Relaxed surfaces of Rh5Pd3Sn2 (R-3m)

Miller indices refer to the conventional cell with roughly a = 5.5 Å, c = 34.0 Å. A slab's termination, or an adsorbate's site, needn't be the most stable one. Unless it was free, the lattice is the bulk crystal's, which may come from another functional.

A (0001) slab (6 Pd, 10 Rh and 4 Sn atoms, net moment 2 μB), relaxed in r2SCAN:
20
Lattice="5.5504 0 0 -2.7752 4.8067 0 0 0 23.3859" pbc="T T F"
Sn 0 0 7.2
Pd -1.38 2.408 7.22
Pd 1.38 2.408 7.22
Pd 0 4.798 7.22
Rh 0 1.616 9.531
Sn 2.775 1.602 9.459
Rh -1.375 3.999 9.531
Rh 1.375 3.999 9.531
Rh 1.388 0.801 11.693
Rh 4.163 0.801 11.693
Rh 0 3.204 11.693
Rh 2.775 3.204 11.693
Sn 0 0 13.927
Rh -1.375 2.41 13.854
Rh 1.375 2.41 13.854
Rh 0 4.793 13.854
Pd 0 1.611 16.166
Sn 2.775 1.602 16.186
Pd -1.38 4.001 16.166
Pd 1.38 4.001 16.166
